Relaxed structures from a DFT study of these cases:
- WF6 adsorbed on bare Ru(0001)
- the reaction WF6 → WF5* + F* on bare Ru(0001)

They can include metastable forms and reference structures, such as a clean host or a free molecule. Learned potentials proposed many of the starting structures, and made any amorphous part.

A slab (F6Ru64W), relaxed in r2SCAN+rVV10 with the first 32 atoms held:
71
Lattice="10.788 0 0 -5.394 9.3427 0 0 0 25" pbc="T T F"
Ru 0 1.557 6
Ru 2.697 1.557 6
Ru 5.394 1.557 6
Ru 8.091 1.557 6
Ru -1.348 3.893 6
Ru 1.348 3.893 6
Ru 4.045 3.893 6
Ru 6.743 3.893 6
Ru -2.697 6.228 6
Ru 0 6.228 6
Ru 2.697 6.228 6
Ru 5.394 6.228 6
Ru -4.045 8.564 6
Ru -1.348 8.564 6
Ru 1.348 8.564 6
Ru 4.045 8.564 6
Ru 1.348 0.779 8.126
Ru 4.045 0.779 8.126
Ru 6.743 0.779 8.126
Ru 9.44 0.779 8.126
Ru 0 3.114 8.126
Ru 2.697 3.114 8.126
Ru 5.394 3.114 8.126
Ru 8.091 3.114 8.126
Ru -1.348 5.45 8.126
Ru 1.348 5.45 8.126
Ru 4.045 5.45 8.126
Ru 6.743 5.45 8.126
Ru -2.697 7.786 8.126
Ru 0 7.786 8.126
Ru 2.697 7.786 8.126
Ru 5.394 7.786 8.126
Ru 2.695 6.229 10.248
Ru 1.346 8.566 10.248
Ru 4.044 8.566 10.248
Ru -0.002 1.559 10.256
Ru 2.694 1.558 10.275
Ru 5.391 1.558 10.256
Ru 8.089 1.556 10.258
Ru -1.348 3.892 10.255
Ru 1.346 3.894 10.256
Ru 4.043 3.894 10.255
Ru 6.737 3.893 10.255
Ru -2.699 6.233 10.255
Ru 0 6.231 10.258
Ru 5.389 6.231 10.257
Ru -4.047 8.566 10.255
Ru -1.351 8.567 10.256
Ru 1.324 0.768 12.323
Ru 4.063 0.769 12.323
Ru 6.758 0.781 12.297
Ru 9.417 0.781 12.297
Ru -0.031 3.132 12.294
Ru 2.694 3.141 12.323
Ru 5.419 3.132 12.293
Ru 8.087 3.113 12.302
Ru -1.349 5.454 12.302
Ru 1.335 5.468 12.297
Ru 4.052 5.468 12.297
Ru 6.736 5.454 12.302
Ru -2.7 7.755 12.293
Ru 0.006 7.771 12.297
Ru 2.694 7.788 12.306
Ru 5.382 7.771 12.297
F 1.402 0.811 14.609
F 3.985 0.814 14.617
F 2.697 3.045 14.616
W 2.69 1.555 15.814
F 2.687 -0.001 16.799
F 1.344 2.332 16.801
F 4.025 2.324 16.824

A slab (F6Ru64W), relaxed in r2SCAN+rVV10 with the first 32 atoms held:
71
Lattice="10.788 0 0 -5.394 9.3427 0 0 0 25" pbc="T T F"
Ru 0 1.557 6
Ru 2.697 1.557 6
Ru 5.394 1.557 6
Ru 8.091 1.557 6
Ru -1.348 3.893 6
Ru 1.348 3.893 6
Ru 4.045 3.893 6
Ru 6.743 3.893 6
Ru -2.697 6.228 6
Ru 0 6.228 6
Ru 2.697 6.228 6
Ru 5.394 6.228 6
Ru -4.045 8.564 6
Ru -1.348 8.564 6
Ru 1.348 8.564 6
Ru 4.045 8.564 6
Ru 1.348 0.779 8.126
Ru 4.045 0.779 8.126
Ru 6.743 0.779 8.126
Ru 9.44 0.779 8.126
Ru 0 3.114 8.126
Ru 2.697 3.114 8.126
Ru 5.394 3.114 8.126
Ru 8.091 3.114 8.126
Ru -1.348 5.45 8.126
Ru 1.348 5.45 8.126
Ru 4.045 5.45 8.126
Ru 6.743 5.45 8.126
Ru -2.697 7.786 8.126
Ru 0 7.786 8.126
Ru 2.697 7.786 8.126
Ru 5.394 7.786 8.126
Ru 2.693 1.564 10.246
Ru 5.393 1.563 10.246
Ru -2.723 6.23 10.232
Ru 0.022 6.231 10.233
Ru -1.351 8.567 10.24
Ru -0.012 1.565 10.25
Ru 8.098 1.565 10.251
Ru -1.352 3.905 10.262
Ru 1.336 3.898 10.283
Ru 4.044 3.897 10.262
Ru 6.75 3.898 10.283
Ru 2.697 6.223 10.275
Ru 5.388 6.224 10.275
Ru -4.048 8.573 10.258
Ru 1.345 8.573 10.258
Ru 4.043 8.556 10.268
Ru 9.436 0.707 12.293
Ru 1.343 0.775 12.287
Ru 4.041 0.785 12.293
Ru 6.742 0.775 12.287
Ru 2.722 3.101 12.299
Ru 5.364 3.099 12.299
Ru 4.042 5.445 12.308
Ru -1.353 5.624 12.297
Ru -2.735 7.824 12.277
Ru 0.032 7.823 12.278
Ru 2.691 7.795 12.3
Ru 5.394 7.795 12.299
Ru 0.038 3.066 12.363
Ru 8.047 3.065 12.363
Ru 1.353 5.437 12.36
Ru 6.732 5.437 12.359
F -1.349 6.299 14.327
W -1.349 4.282 14.387
F 0.579 4.969 14.445
F 7.51 4.969 14.442
F -0.145 2.725 14.509
F 8.236 2.724 14.509
F -1.35 4.497 16.253

A slab (F6Ru64W), relaxed in r2SCAN+rVV10 with the first 32 atoms held:
71
Lattice="10.788 0 0 -5.394 9.3427 0 0 0 25" pbc="T T F"
Ru 0 1.557 6
Ru 2.697 1.557 6
Ru 5.394 1.557 6
Ru 8.091 1.557 6
Ru -1.348 3.893 6
Ru 1.348 3.893 6
Ru 4.045 3.893 6
Ru 6.743 3.893 6
Ru -2.697 6.228 6
Ru 0 6.228 6
Ru 2.697 6.228 6
Ru 5.394 6.228 6
Ru -4.045 8.564 6
Ru -1.348 8.564 6
Ru 1.348 8.564 6
Ru 4.045 8.564 6
Ru 1.348 0.779 8.126
Ru 4.045 0.779 8.126
Ru 6.743 0.779 8.126
Ru 9.44 0.779 8.126
Ru 0 3.114 8.126
Ru 2.697 3.114 8.126
Ru 5.394 3.114 8.126
Ru 8.091 3.114 8.126
Ru -1.348 5.45 8.126
Ru 1.348 5.45 8.126
Ru 4.045 5.45 8.126
Ru 6.743 5.45 8.126
Ru -2.697 7.786 8.126
Ru 0 7.786 8.126
Ru 2.697 7.786 8.126
Ru 5.394 7.786 8.126
Ru 5.397 6.216 10.201
Ru -4.039 8.567 10.247
Ru 4.025 8.572 10.209
Ru 0.002 1.564 10.26
Ru 2.702 1.562 10.258
Ru 5.393 1.554 10.272
Ru 8.08 1.567 10.252
Ru -1.35 3.897 10.257
Ru 1.346 3.895 10.258
Ru 4.041 3.891 10.267
Ru 6.744 3.892 10.264
Ru -2.697 6.234 10.265
Ru 0 6.234 10.255
Ru 2.696 6.239 10.26
Ru -1.348 8.559 10.273
Ru 1.346 8.556 10.278
Ru 1.369 0.817 12.33
Ru 4.074 0.792 12.303
Ru 6.717 0.793 12.303
Ru 9.434 0.792 12.289
Ru 2.702 3.127 12.297
Ru 5.397 3.104 12.307
Ru 8.077 3.135 12.296
Ru 0.001 3.155 12.294
Ru -1.34 5.441 12.305
Ru 1.335 5.44 12.304
Ru 4.05 5.432 12.291
Ru 6.732 5.429 12.295
Ru -0.004 7.785 12.309
Ru 5.361 7.78 12.261
Ru -2.691 7.771 12.35
Ru 2.726 7.758 12.358
F 9.674 0.532 14.323
F 3.592 7.57 14.385
F 1.233 0.612 14.538
F -3.261 7.818 14.521
W 5.596 8.28 14.614
F 5.693 6.533 15.24
F 4.86 8.659 16.298

A slab (F6Ru64W), relaxed in r2SCAN+rVV10 with the first 32 atoms held:
71
Lattice="10.788 0 0 -5.394 9.3427 0 0 0 25" pbc="T T F"
Ru 0 1.557 6
Ru 2.697 1.557 6
Ru 5.394 1.557 6
Ru 8.091 1.557 6
Ru -1.348 3.893 6
Ru 1.348 3.893 6
Ru 4.045 3.893 6
Ru 6.743 3.893 6
Ru -2.697 6.228 6
Ru 0 6.228 6
Ru 2.697 6.228 6
Ru 5.394 6.228 6
Ru -4.045 8.564 6
Ru -1.348 8.564 6
Ru 1.348 8.564 6
Ru 4.045 8.564 6
Ru 1.348 0.779 8.126
Ru 4.045 0.779 8.126
Ru 6.743 0.779 8.126
Ru 9.44 0.779 8.126
Ru 0 3.114 8.126
Ru 2.697 3.114 8.126
Ru 5.394 3.114 8.126
Ru 8.091 3.114 8.126
Ru -1.348 5.45 8.126
Ru 1.348 5.45 8.126
Ru 4.045 5.45 8.126
Ru 6.743 5.45 8.126
Ru -2.697 7.786 8.126
Ru 0 7.786 8.126
Ru 2.697 7.786 8.126
Ru 5.394 7.786 8.126
Ru 4.039 3.874 10.209
Ru 2.685 6.241 10.201
Ru 5.397 6.238 10.248
Ru 5.395 1.547 10.253
Ru 0.002 1.557 10.255
Ru 2.687 1.565 10.278
Ru 8.091 1.558 10.257
Ru -1.35 3.894 10.257
Ru 1.355 3.891 10.261
Ru 6.747 3.896 10.26
Ru -2.692 6.234 10.258
Ru -0.007 6.229 10.268
Ru -4.052 8.57 10.273
Ru -1.356 8.569 10.271
Ru 1.348 8.57 10.264
Ru 4.047 8.565 10.266
Ru 1.343 0.782 12.309
Ru 4.042 0.755 12.302
Ru 6.751 0.763 12.296
Ru 9.432 0.796 12.305
Ru -0.02 3.112 12.304
Ru 5.399 3.109 12.289
Ru 8.123 3.1 12.293
Ru 4.022 5.432 12.261
Ru -1.338 5.455 12.297
Ru 1.331 5.467 12.292
Ru 6.781 5.455 12.33
Ru -2.673 7.809 12.303
Ru -0.01 7.799 12.306
Ru 2.671 7.792 12.295
Ru 2.684 3.157 12.358
Ru 5.383 7.805 12.35
F 5.29 3.448 14.324
F 2.949 4.011 14.381
F 6.538 5.44 14.539
F 5.141 7.29 14.519
W 4.572 5.385 14.615
F 3.11 6.347 15.24
F 4.526 4.557 16.298

A slab (F6Ru64W), relaxed in r2SCAN+rVV10 with the first 32 atoms held:
71
Lattice="10.788 0 0 -5.394 9.3427 0 0 0 25" pbc="T T F"
Ru 0 1.557 6
Ru 2.697 1.557 6
Ru 5.394 1.557 6
Ru 8.091 1.557 6
Ru -1.348 3.893 6
Ru 1.348 3.893 6
Ru 4.045 3.893 6
Ru 6.743 3.893 6
Ru -2.697 6.228 6
Ru 0 6.228 6
Ru 2.697 6.228 6
Ru 5.394 6.228 6
Ru -4.045 8.564 6
Ru -1.348 8.564 6
Ru 1.348 8.564 6
Ru 4.045 8.564 6
Ru 1.348 0.779 8.126
Ru 4.045 0.779 8.126
Ru 6.743 0.779 8.126
Ru 9.44 0.779 8.126
Ru 0 3.114 8.126
Ru 2.697 3.114 8.126
Ru 5.394 3.114 8.126
Ru 8.091 3.114 8.126
Ru -1.348 5.45 8.126
Ru 1.348 5.45 8.126
Ru 4.045 5.45 8.126
Ru 6.743 5.45 8.126
Ru -2.697 7.786 8.126
Ru 0 7.786 8.126
Ru 2.697 7.786 8.126
Ru 5.394 7.786 8.126
Ru -0.002 1.559 10.263
Ru 2.695 1.559 10.263
Ru 5.388 1.557 10.251
Ru 8.093 1.558 10.251
Ru -1.352 3.895 10.259
Ru 1.346 3.894 10.262
Ru 4.045 3.895 10.258
Ru 6.74 3.891 10.257
Ru -2.696 6.231 10.257
Ru 0 6.227 10.251
Ru 2.692 6.228 10.25
Ru 5.388 6.232 10.257
Ru -4.048 8.564 10.258
Ru -1.351 8.569 10.251
Ru 1.347 8.566 10.252
Ru 4.044 8.569 10.251
Ru 1.345 0.755 12.323
Ru 4.067 0.767 12.293
Ru 6.739 0.781 12.303
Ru 9.411 0.767 12.294
Ru -0.026 3.129 12.323
Ru 2.716 3.13 12.322
Ru 5.41 3.115 12.296
Ru 8.069 3.114 12.297
Ru -1.359 5.469 12.297
Ru 1.345 5.481 12.293
Ru 4.051 5.469 12.296
Ru 6.738 5.453 12.301
Ru -2.689 7.772 12.296
Ru -0.004 7.787 12.303
Ru 2.695 7.787 12.303
Ru 5.38 7.772 12.296
F 1.349 0.845 14.61
F 0.064 3.084 14.62
F 2.639 3.09 14.616
W 1.354 2.333 15.814
F 0.013 1.561 16.811
F 2.709 1.556 16.786
F 1.349 3.87 16.83

A slab (F6Ru64W), relaxed in r2SCAN+rVV10 with the first 32 atoms held:
71
Lattice="10.788 0 0 -5.394 9.3427 0 0 0 25" pbc="T T F"
Ru 0 1.557 6
Ru 2.697 1.557 6
Ru 5.394 1.557 6
Ru 8.091 1.557 6
Ru -1.348 3.893 6
Ru 1.348 3.893 6
Ru 4.045 3.893 6
Ru 6.743 3.893 6
Ru -2.697 6.228 6
Ru 0 6.228 6
Ru 2.697 6.228 6
Ru 5.394 6.228 6
Ru -4.045 8.564 6
Ru -1.348 8.564 6
Ru 1.348 8.564 6
Ru 4.045 8.564 6
Ru 1.348 0.779 8.126
Ru 4.045 0.779 8.126
Ru 6.743 0.779 8.126
Ru 9.44 0.779 8.126
Ru 0 3.114 8.126
Ru 2.697 3.114 8.126
Ru 5.394 3.114 8.126
Ru 8.091 3.114 8.126
Ru -1.348 5.45 8.126
Ru 1.348 5.45 8.126
Ru 4.045 5.45 8.126
Ru 6.743 5.45 8.126
Ru -2.697 7.786 8.126
Ru 0 7.786 8.126
Ru 2.697 7.786 8.126
Ru 5.394 7.786 8.126
Ru 6.744 3.86 10.191
Ru -2.681 6.242 10.239
Ru 5.365 6.249 10.19
Ru -0.003 1.559 10.262
Ru 2.696 1.556 10.256
Ru 5.391 1.562 10.276
Ru 8.097 1.559 10.277
Ru -1.353 3.891 10.275
Ru 1.344 3.897 10.256
Ru 4.045 3.895 10.254
Ru 0.006 6.23 10.262
Ru 2.695 6.228 10.276
Ru -4.051 8.565 10.275
Ru -1.347 8.572 10.262
Ru 1.347 8.566 10.276
Ru 4.048 8.573 10.276
Ru 6.728 5.446 12.182
Ru 1.344 0.807 12.305
Ru 4.049 0.787 12.3
Ru 6.743 0.755 12.308
Ru 9.442 0.785 12.31
Ru 0.019 3.102 12.305
Ru 2.662 3.096 12.301
Ru 5.369 3.143 12.312
Ru 8.075 3.112 12.347
Ru -1.301 5.448 12.335
Ru 4.054 5.419 12.31
Ru 1.354 5.456 12.3
Ru -2.678 7.834 12.336
Ru 0.033 7.807 12.303
Ru 2.675 7.804 12.308
Ru 5.382 7.775 12.346
F 5.254 4.59 14.157
F 7.595 3.759 14.493
F -1.63 5.511 14.539
W 7.207 5.718 14.482
F 5.702 7.036 14.486
F -2.788 7.513 14.541
F 6.551 5.348 16.193

A slab (F6Ru64W), relaxed in r2SCAN+rVV10 with the first 32 atoms held:
71
Lattice="10.788 0 0 -5.394 9.3427 0 0 0 25" pbc="T T F"
Ru 0 1.557 6
Ru 2.697 1.557 6
Ru 5.394 1.557 6
Ru 8.091 1.557 6
Ru -1.348 3.893 6
Ru 1.348 3.893 6
Ru 4.045 3.893 6
Ru 6.743 3.893 6
Ru -2.697 6.228 6
Ru 0 6.228 6
Ru 2.697 6.228 6
Ru 5.394 6.228 6
Ru -4.045 8.564 6
Ru -1.348 8.564 6
Ru 1.348 8.564 6
Ru 4.045 8.564 6
Ru 1.348 0.779 8.126
Ru 4.045 0.779 8.126
Ru 6.743 0.779 8.126
Ru 9.44 0.779 8.126
Ru 0 3.114 8.126
Ru 2.697 3.114 8.126
Ru 5.394 3.114 8.126
Ru 8.091 3.114 8.126
Ru -1.348 5.45 8.126
Ru 1.348 5.45 8.126
Ru 4.045 5.45 8.126
Ru 6.743 5.45 8.126
Ru -2.697 7.786 8.126
Ru 0 7.786 8.126
Ru 2.697 7.786 8.126
Ru 5.394 7.786 8.126
Ru 8.089 1.555 10.242
Ru -1.349 3.886 10.236
Ru -2.715 6.233 10.211
Ru 0.014 6.235 10.213
Ru 1.338 8.565 10.248
Ru 0.002 1.554 10.271
Ru 2.693 1.558 10.257
Ru 5.39 1.563 10.268
Ru 1.343 3.901 10.274
Ru 4.046 3.896 10.265
Ru 6.741 3.9 10.271
Ru 2.698 6.22 10.294
Ru 5.385 6.222 10.275
Ru -4.046 8.569 10.259
Ru -1.347 8.557 10.256
Ru 4.051 8.559 10.258
Ru 9.424 0.731 12.296
Ru 1.361 0.768 12.295
Ru 4.032 0.786 12.303
Ru 6.751 0.765 12.292
Ru 0.033 3.076 12.323
Ru 2.719 3.105 12.302
Ru 5.36 3.113 12.304
Ru 8.061 3.086 12.31
Ru 4.049 5.43 12.31
Ru -1.353 5.513 12.31
Ru -2.696 7.805 12.293
Ru -0.033 7.793 12.288
Ru 2.699 7.81 12.302
Ru 5.418 7.779 12.295
Ru 1.333 5.453 12.352
Ru 6.742 5.47 12.354
F 8.118 0.033 13.938
F -0.185 3.224 14.517
F 8.263 3.208 14.481
W -1.357 4.804 14.5
F 7.509 5.444 14.514
F 0.572 5.46 14.499
F -1.352 6.12 15.797
